Relaxed structures: amorphous As17Sb11Te43Se29

A learned potential made each cell by melting and quenching, and DFT then relaxed it at 0 K.

A cell of the glass, with its volume free (17 As, 11 Sb, 29 Se and 43 Te atoms), relaxed in r2SCAN+rVV10:
100
Lattice="14.8103 0 0 0 14.8103 0 0 0 14.8103" pbc="T T T"
Te 2.421 3.833 0.15
Se 11.82 1.735 0.447
Te 8.194 10.542 0.372
Sb 1.405 0.076 0.72
Te 10.301 7.641 0.71
Te 13.728 9.723 0.744
Te 7.978 2.004 0.93
Se 5.165 13.484 1.05
As 11.554 5.346 1.134
Se 10.258 13.588 1.381
Te 6.394 6.068 1.5
Te 2.072 7.564 1.485
Se 14.093 13.621 1.467
Te 0.273 2.663 1.591
Sb 0.774 11.484 1.993
As 8.196 12.422 2.177
As 3.231 5.177 2.316
Te 3.899 9.694 2.535
Se 13.264 6.077 2.628
Te 4.981 2.254 2.79
Te 9.982 4.134 2.911
Te 9.401 8.008 3.29
Se 2.545 13.821 3.627
Te 7.323 0.779 3.663
Se 12.928 1.699 3.707
Te 1.399 3.972 3.884
Te 9.893 11.327 3.906
Te 5.079 7.641 4.039
Se 5.743 11.331 3.986
Sb 12.156 8.137 4.122
As 12.035 3.934 4.514
Te 10.158 14.072 4.615
Se 14.068 11.598 4.714
Sb 3.501 1.352 5.016
Sb 0.347 13.974 5.017
Te 6.525 4.699 5.255
As 6.547 9.526 5.261
Se 0.013 8.154 5.703
As 12.673 1.063 6.046
Se 11.701 6.33 6.042
Te 5.786 14.624 6.048
As 0.927 10.415 6.064
Se 10.886 2.663 6.309
Se 11.459 9.864 6.546
Te 0.025 2.458 6.827
Te 2.158 5.012 6.867
Te 9.532 7.506 6.885
Te 4.657 3.561 7.04
Te 2.104 13.594 7.225
Te 3.12 7.63 7.26
Te 4.994 10.331 7.336
Te 10.569 13.571 7.333
Te 8.129 5.143 7.508
Te 8.218 12.062 7.539
As 13.249 8.664 7.592
Te 7.37 1.221 7.962
Se 14.704 10.568 8.203
As 4.953 6.442 8.724
Te 14.051 5.583 9.071
Se 0.628 14.072 9.219
As 0.11 1.678 9.332
Se 12.691 0.786 9.432
Sb 8.814 9.388 9.476
Se 4.801 13.575 9.518
Te 5.734 8.842 9.579
Se 3.463 2.204 9.765
As 11.171 2.651 9.781
As 7.871 13.066 10.02
Sb 5.829 1.228 10.36
Te 11.448 10.604 10.363
Se 3.28 6.026 10.454
Te 11.763 6.595 10.517
Se 9.39 1.319 10.564
Se 6.334 4.049 10.587
As 9.324 5.452 10.622
Te 10.499 13.36 10.68
Te 0.089 7.548 10.811
Se 2.804 10.938 11.028
Se 7.559 11.003 11.189
As 4.088 3.982 11.383
Se 8.592 7.583 11.467
Te 3.607 13.254 11.763
Te 12.34 3.544 12.067
Se 14.157 12.337 12.194
Se 11.305 9.625 12.72
Sb 0.984 10.425 12.847
Te 0.535 5.794 12.952
As 12.625 1.097 13.062
Te 0.448 1.296 13.085
Te 9.462 4.312 13.066
Se 7.508 13.926 13.087
Se 5.178 8.865 13.486
Te 6.658 5.126 13.608
Te 2.942 7.264 13.58
Sb 5.966 11.859 13.875
Sb 12.377 11.692 13.984
Sb 5.796 0.646 14.317
As 7.047 7.742 14.386
As 9.818 0.469 14.563
Se 2.367 11.776 14.601

A cell of the glass, with its volume free (17 As, 11 Sb, 29 Se and 43 Te atoms), relaxed in r2SCAN+rVV10:
100
Lattice="14.8258 0 0 0 14.8258 0 0 0 14.8258" pbc="T T T"
Te 12.811 5.513 0.706
Te 4.665 1.531 0.806
Se 0.927 2.24 0.87
Te 10.495 1.356 0.973
Te 7.354 4.454 0.987
As 3.304 8.63 1.008
Te 5.564 12.086 1.316
Te 7.479 9.017 1.452
Se 0.258 12.846 1.542
Te 9.917 12.536 1.704
As 0.324 6.002 1.952
As 13.064 13.952 2.226
Se 3.818 5.026 2.266
Sb 14.436 9.738 2.39
Sb 13.146 2.89 2.621
As 5.478 3.351 2.56
Se 10.056 6.5 2.679
Sb 1.658 0.19 2.799
Te 5.069 14.41 2.765
As 9.818 4.15 3.213
As 2.573 7.792 3.193
Se 0.532 4.041 3.401
Se 13.771 7.345 3.392
Sb 8.219 10.933 3.444
Se 11.938 12.52 3.729
Te 8.921 0.52 3.788
Se 1.83 10.02 3.766
Te 5.119 7.684 3.924
Se 14.07 0.6 3.963
Se 10.391 9.64 4.194
Se 3.092 1.981 4.51
Se 11.751 3.73 4.636
As 9.151 7.641 4.623
As 8.014 4.605 4.863
Te 5.261 10.231 4.958
Te 2.285 13.258 5.275
Te 7.369 2.129 5.45
Se 6.619 13.59 5.877
Se 10.649 6.858 6.337
Te 9.274 13.447 6.279
As 2.724 0.783 6.519
Te 4.398 4.749 6.512
Se 0.252 12.428 6.522
Se 1.466 7.582 6.638
As 9.586 4.709 6.763
Sb 1.13 5.037 6.865
Se 0.467 1.582 6.974
Te 13.634 9.23 6.998
Sb 13.568 14.461 7.358
Te 11.615 11.105 7.548
Te 6.292 10.041 7.575
Se 13.326 5.242 7.744
Se 5.058 6.946 7.679
Te 5.506 12.704 7.943
Te 11.721 2.335 8.278
As 7.81 5.22 8.513
Se 5.922 1.361 8.624
Se 2.763 10.482 8.651
Se 8.941 12.645 8.746
Sb 3.774 3.12 8.811
Sb 2.769 7.796 8.939
As 8.794 0.207 9.209
Te 8.91 7.523 9.198
Se 1.746 4.991 9.377
Sb 12.76 7.854 9.369
As 13.555 3.744 9.606
Sb 0.382 10.699 9.671
Se 11.154 0.417 9.91
Te 2.009 14.795 10.086
Te 14.171 14.184 10.154
Te 8.786 3.518 10.265
Te 11.645 10.453 10.295
Se 4.981 4.677 10.605
Se 0.174 8.203 10.636
As 6.779 7.869 10.686
As 5.685 1.093 10.955
Se 7.4 10.149 11.096
Te 12.192 5.212 11.381
Se 7.712 14.659 11.384
As 3.032 12.718 11.531
As 6.605 3.308 11.717
Se 1.126 11.497 12.133
Te 3.882 8.372 12.241
Te 2.858 3.083 12.388
Te 10.43 13.338 12.625
Te 5.425 10.542 12.761
Te 7.34 6.745 13.061
Te 11.637 1.064 13.273
Te 1.822 5.432 13.441
Te 9.996 7.25 13.383
Te 12.566 9.843 13.412
Te 1.158 0.972 13.471
Te 13.419 3.726 13.462
Te 12.727 12.499 13.985
Te 3.186 13.847 13.98
Te 8.211 2.301 14.431
Te 9.616 9.817 14.542
Te 7.773 12.866 14.523
Sb 4.199 6.336 14.722
Te 0.872 8.813 14.822

A cell of the glass, with its volume free (17 As, 11 Sb, 29 Se and 43 Te atoms), relaxed in r2SCAN+rVV10:
100
Lattice="14.7917 0 0 0 14.7917 0 0 0 14.7917" pbc="T T T"
Te 5.326 2.31 0.074
Te 9.903 5.457 0.151
As 9.752 13.199 0.355
Te 4.002 11.58 0.561
Te 6.074 9.629 0.735
Se 13.607 0.824 1.353
Se 12.029 10.791 1.362
Sb 0.129 12.994 1.711
Te 10.017 9.302 1.789
Te 1.551 10.315 1.821
Te 7.545 13.063 1.855
Te 7.065 2.991 2.045
As 12.726 3.732 2.075
As 3.418 0.54 2.197
Te 0.906 6.473 2.177
Te 11.553 6.158 2.389
Te 3.693 6.441 2.389
Te 2.236 2.855 2.525
As 11.641 0.269 2.584
Se 10.691 2.467 2.585
Te 7.403 6.837 3.107
Se 1.864 13.955 3.514
As 0.23 1.623 3.773
Te 4.003 8.777 3.951
As 5.318 3.14 4.066
Se 13.736 3.698 4.244
Te 5.04 0.546 4.382
Te 9.05 5.016 4.4
Te 8.909 12.77 4.355
Sb 7.151 9.395 4.517
As 0.687 7.603 4.557
Se 13.082 7.453 4.758
Se 9.981 9.426 4.8
Se 12.714 14.621 4.809
Se 8.608 0.276 5.432
Te 1.739 11.454 5.507
Te 5.042 11.562 5.75
Te 13.702 11.08 5.909
Te 7.148 3.57 5.967
Se 1.541 5.889 6.022
Sb 4.067 6.806 6.071
Te 1.037 1.075 6.357
As 11.896 1.315 6.527
Te 10.435 10.983 6.75
Sb 12.636 5.71 6.821
Te 9.961 6.869 6.851
Se 6.872 8.352 6.901
Te 3.126 3.147 7.186
As 1.031 9.604 7.2
Se 13.966 2.392 7.488
Sb 7.253 14.381 7.538
As 5.402 10.071 7.897
Se 3.43 8.484 7.974
Se 11.656 14.359 8.094
Sb 14.042 12.824 8.24
Te 5.251 4.827 8.482
Te 3.509 13.808 8.469
As 4.485 1.488 8.744
Se 8.526 1.524 8.713
Te 13.398 7.588 8.828
Te 10.925 8.831 8.787
Te 8.074 11.761 8.954
Te 11.278 3.889 9.156
Se 1.135 10.847 9.23
Te 8.912 5.269 9.387
Se 12.316 11.821 9.932
Se 4.023 5.917 10.462
Te 6.264 8.117 10.506
Te 0.567 14.656 10.581
Se 14.617 4.563 10.669
Se 8.354 9.602 10.675
Te 3.15 2.382 10.84
Se 6.64 12.946 10.826
As 2.76 13.262 10.922
As 7.741 1.297 10.955
Te 11.899 1.196 11.203
Sb 12.301 5.35 11.596
Te 8.024 3.82 11.757
As 9.663 14.629 11.761
Te 4.298 9.44 11.9
Sb 14.051 11.404 11.855
As 0.936 6.117 12.22
Te 4.274 0.304 12.253
Se 12.506 9.377 12.352
Sb 4.868 4.439 12.611
As 6.996 11.43 12.742
Sb 14.193 0.35 13.198
Te 11.458 3.14 13.193
Se 9.374 11.599 13.398
Se 12.877 12.974 13.666
Te 2.28 4.511 13.8
Se 13.935 5.999 13.814
Se 6.157 6.393 13.86
Se 9.107 0.479 13.975
Te 9.469 8.127 14.116
Se 5.99 13.158 14.129
As 4.445 8.002 14.226
Se 0.803 9.664 14.232
Te 1.838 13.982 14.509
Sb 13.228 8.683 14.755

A cell of the glass, with its volume free (17 As, 11 Sb, 29 Se and 43 Te atoms), relaxed in r2SCAN+rVV10:
100
Lattice="14.8402 0 0 0 14.8402 0 0 0 14.8402" pbc="T T T"
As 11.079 0.004 0.51
Te 4.311 8.024 0.615
Te 1.698 1.578 0.718
As 12.394 6.213 0.653
Te 4.896 0.671 0.997
Te 7.658 14.825 1.148
Sb 6.215 3.817 1.411
Se 11.747 2.052 1.529
As 0.33 8.719 1.491
Se 9.987 8.904 1.665
Se 0.996 12.397 1.778
Se 6.888 6.387 1.863
As 10.241 11.266 1.911
Sb 14.631 14.715 2.022
Se 12.699 11.229 2.188
Se 13.788 6.968 2.456
Te 3.423 4.822 2.626
Sb 3.545 10.403 2.581
As 1.257 3.306 2.685
Te 7.166 11.864 2.791
Te 3.937 13.906 3.192
Se 1.829 8.579 3.371
Te 8.34 2.169 3.602
Te 9.279 5.602 3.634
Te 5.963 9.556 3.794
Se 11.079 13.865 3.892
As 0.604 11.641 4.142
Sb 11.131 1.587 4.167
Te 9.626 11.2 4.506
Se 1.644 2.025 4.71
Te 8.793 8.155 4.936
Se 2.895 11.68 4.917
Te 4.105 1.101 5
Te 11.529 4.795 5.045
Se 1.053 5.887 5.201
Se 0.109 13.75 5.154
Sb 3.278 4.66 5.462
Se 4.61 6.984 5.505
Te 12.397 10.422 5.478
Te 7.079 14.471 5.502
Te 7.239 3.44 5.866
Sb 12.593 13.387 6.332
Se 13.311 1.372 6.868
Sb 14.268 4.581 6.889
As 6.342 6.622 7.145
Se 9.864 7.715 7.197
Te 5.834 12.567 7.19
Se 10.155 1.573 7.303
As 10.188 4.052 7.263
As 7.691 1.366 7.394
Te 0.72 9.102 7.4
Se 6.598 8.924 7.694
Te 9.697 12.051 7.8
As 2.806 7.614 8.135
Sb 11.368 9.76 8.079
As 0.422 1.094 8.253
Te 13.729 7.03 8.262
As 4.349 9.643 8.292
Se 1.305 3.473 8.352
Te 4.065 14.011 8.676
Te 14.372 12.792 8.756
Te 5.651 3.505 8.908
Te 12.02 4.403 9.086
Se 5.156 5.997 9.206
Te 0.925 10.203 10.321
Te 10.293 13.324 10.294
Se 14.432 1.092 10.532
Te 2.14 7.658 10.729
Te 12.612 11.898 10.71
Te 7.291 10.862 10.834
Te 7.525 3.306 10.899
Te 9.569 9.185 10.871
Te 4.907 9.267 10.867
Sb 14.551 3.638 10.963
As 8.371 6.756 10.973
Te 5.653 14.237 10.978
Te 3.289 1.753 11.594
Te 12.322 6.978 11.663
Se 10.215 5.547 12.08
Se 2.028 3.963 12.176
As 4.022 12.339 12.228
Se 1.96 13.445 12.793
Se 6.915 6.861 12.898
Te 10.097 0.642 12.968
Sb 5.697 2.251 12.96
Se 13.049 3.059 13.155
Te 1.564 10.872 13.156
Te 7.989 13.66 13.468
Se 10.928 11.367 13.797
As 12.655 8.163 13.969
Te 6.035 9.702 13.962
As 10.32 9.028 14.082
Se 4.635 4.276 14.214
Te 13.465 14.159 14.254
Te 1.757 7.543 14.353
Se 5.209 12.147 14.384
Te 14.367 4.74 14.534
Se 8.393 3.554 14.614
Sb 8.665 6.117 14.73
As 13.222 11.465 14.72

A cell of the glass, with its volume free (17 As, 11 Sb, 29 Se and 43 Te atoms), relaxed in r2SCAN+rVV10:
100
Lattice="14.9068 0 0 0 14.9068 0 0 0 14.9068" pbc="T T T"
As 7.313 8.529 0.071
Te 12.959 7.994 0.294
Te 1.097 12.467 0.401
Te 9.068 0.538 0.559
Te 4.381 9.678 0.59
As 7.213 12.87 0.593
Te 0.635 8.794 0.777
As 4.675 0.018 1.081
Te 1.967 6.391 1.194
Te 1.999 14.864 1.308
Te 7.395 3.193 1.358
Sb 13.082 14.632 1.51
Te 6.317 6.534 1.765
As 11.543 3.173 2.052
Te 3.587 3.506 2.157
Te 5.568 11.632 2.317
Te 10.034 9.988 2.368
Te 9.513 7.032 2.705
As 12.651 12.258 2.756
Se 11.583 1.053 3.212
As 5.802 2.261 3.309
Te 9.381 3.907 3.385
Se 4.832 7.883 3.397
Te 0.262 2.342 3.562
Te 13.787 5.542 3.62
Te 12.177 7.855 3.569
Te 0.035 12.23 4.073
As 6.826 8.98 4.316
Se 11.031 13.022 4.393
As 9.392 11.217 4.619
Te 8.04 0.818 4.727
Se 2.521 5.278 4.849
Te 1.357 8.64 4.936
Te 6.822 13.255 4.878
As 4.4 14.338 4.885
Se 6.095 3.923 4.994
As 14.109 10.052 5.252
Se 12.325 4.372 5.384
Se 7.896 7.055 5.378
Te 3.229 12 5.358
Sb 2.348 2.757 5.549
As 13.551 2.227 5.614
Sb 0.334 6.416 6.431
Se 6.123 9.965 6.392
Se 10.342 10.059 6.484
Sb 4.319 5.935 6.868
Sb 6.264 2.201 7.044
Se 4.41 0.254 7.119
Te 13.036 13.701 7.144
Se 0.361 2.928 7.247
Sb 8.259 8.714 7.444
Sb 10.495 0.042 7.488
Te 1.942 12.625 7.739
As 14.236 10.209 7.787
Se 13.452 7.973 7.945
Se 11.223 2.485 7.996
Se 4.042 3.596 7.952
Te 10.507 6.415 8.051
As 1.79 9.974 8.234
Te 8.391 4.601 8.347
Te 2.196 6.677 8.627
As 7.935 12.766 9.058
Te 6.401 6.432 9.254
Se 13.837 14.119 9.561
Se 4.768 9.305 9.733
Sb 13.205 2.298 9.768
Se 8.464 10.56 9.851
Se 13.307 4.922 10.139
Te 12.68 11.841 10.242
Te 9.962 14.155 10.16
Te 6.103 1.026 10.368
Se 1.223 10.04 10.565
Se 6.165 13.361 10.599
Te 9.833 6.907 10.734
Se 1.903 2.891 10.946
Te 5.441 4.354 10.953
Te 8.666 1.835 11.341
As 3.141 8.717 11.348
Te 11.264 9.108 11.529
Sb 6.373 10.355 11.771
Se 11.719 2.209 11.887
Sb 1.123 5.193 11.874
As 12.38 4.653 12.35
Se 3.025 14.771 12.262
Te 13.45 7.684 12.447
Sb 0.913 13.156 12.49
Te 7.579 4.202 12.657
Se 6.656 7.902 12.744
Se 13.022 11.908 12.683
Se 14.465 0.433 12.829
As 1.658 1.685 13.054
Te 3.581 10.795 13.056
Se 14.406 4.222 13.678
Te 3.285 5.762 13.741
Te 8.409 11.275 13.859
Se 5.427 13.685 14.078
Te 4.691 2.393 14.77
Se 10.607 2.517 14.847
Te 9.512 6.816 14.797
Te 10.995 13.474 14.812

A cell of the glass, with its volume free (17 As, 11 Sb, 29 Se and 43 Te atoms), relaxed in r2SCAN+rVV10:
100
Lattice="14.755 0 0 0 14.755 0 0 0 14.755" pbc="T T T"
Te 3.894 0.234 0.217
Te 0.739 11.906 0.319
Sb 9.358 12.195 0.432
As 2.508 6.093 0.513
Te 13.784 7.733 0.551
Te 11.894 0.898 0.777
Sb 8.205 1.25 0.809
Se 0.203 5.499 1.001
Te 6.535 8.901 1.356
Te 2.217 9.767 1.418
Se 7.383 13.632 1.523
Te 3.679 4.023 1.58
Sb 10.71 8.132 1.7
Te 1.584 14.115 1.657
Se 13.599 2.069 2.216
Se 10.152 4.22 2.18
As 8.73 6.215 2.294
Te 8.711 10.178 2.545
Se 6.639 2.389 2.593
As 14.704 9.285 2.658
Te 4.647 6.626 3.562
Se 12.588 5.793 3.841
Te 12.863 12.896 3.869
Se 10.156 1.207 3.963
Se 0.896 7.641 4.043
Se 4.565 14.674 3.976
As 6.883 0.542 4.154
Te 4.325 9.458 4.276
Sb 13.042 0.918 4.538
As 9.835 3.519 4.467
Te 1.633 3.627 4.463
Se 8.921 6.87 4.575
Te 10.235 12.516 4.73
Se 12.002 9.302 4.779
As 12.265 3.835 5.117
Te 1.166 0.981 5.362
Sb 4.96 3.435 5.448
Te 6.584 6.049 5.533
Te 1.518 10.997 5.546
Sb 13.629 7.317 5.725
As 4.406 13.247 5.921
Se 6.86 1.822 6.247
Te 6.922 12.428 6.194
Sb 9.531 14.668 6.549
Te 0.698 5.014 6.715
Te 5.674 9.802 6.696
As 11.72 10.571 6.82
Te 0.299 13.013 7.03
Te 3.711 7.571 7.239
Te 12.114 0.583 7.519
Te 1.294 9.086 7.544
Se 9.518 9.758 7.498
Se 4.019 0.157 7.647
Te 12.45 4.53 7.669
Se 4.364 4.147 7.873
Te 0.62 1.578 8.287
Te 8.175 5.436 8.319
Te 9.971 3.272 8.351
Te 12.846 9.087 8.829
As 2.046 14.035 8.823
As 6.433 3.469 8.925
Te 9.014 13.279 9.11
As 10.341 8.574 9.436
Te 3.344 11.076 9.362
Te 1.156 6.352 9.644
Te 4.413 7.594 9.988
Te 6.783 8.901 10.054
Te 11.354 14.287 10.172
Te 5.791 11.698 10.426
Se 13.961 1.824 10.703
Se 11.878 5.569 10.936
Te 14.442 12.394 11.002
Se 2.811 2.469 11.054
Se 5.805 4.075 11.162
Se 10.049 10.173 11.286
Te 7.477 0.291 11.647
Sb 0.817 4.117 11.734
Te 0.537 8.095 11.728
As 11.138 3.388 11.772
As 7.744 5.34 11.89
Sb 1.921 10.939 11.881
Sb 0.672 0.357 12.31
Te 4.179 13.21 12.652
As 11.489 8.879 12.766
Te 9.962 14.485 12.784
As 13.343 5.748 12.859
Se 2.894 5.429 12.95
Se 9.18 3.855 13.123
Te 4.477 9.073 13.436
Se 7.699 11.304 13.393
As 7.069 8.29 13.542
As 3.316 2.85 13.583
Se 6.438 1.655 13.654
Te 13.194 13.896 13.685
Se 12.546 3.675 13.777
Se 6.499 5.916 13.864
Se 0.943 2.589 14.068
Se 9.94 7.449 14.073
Se 11.937 10.419 14.484
Sb 5.416 11.469 14.71
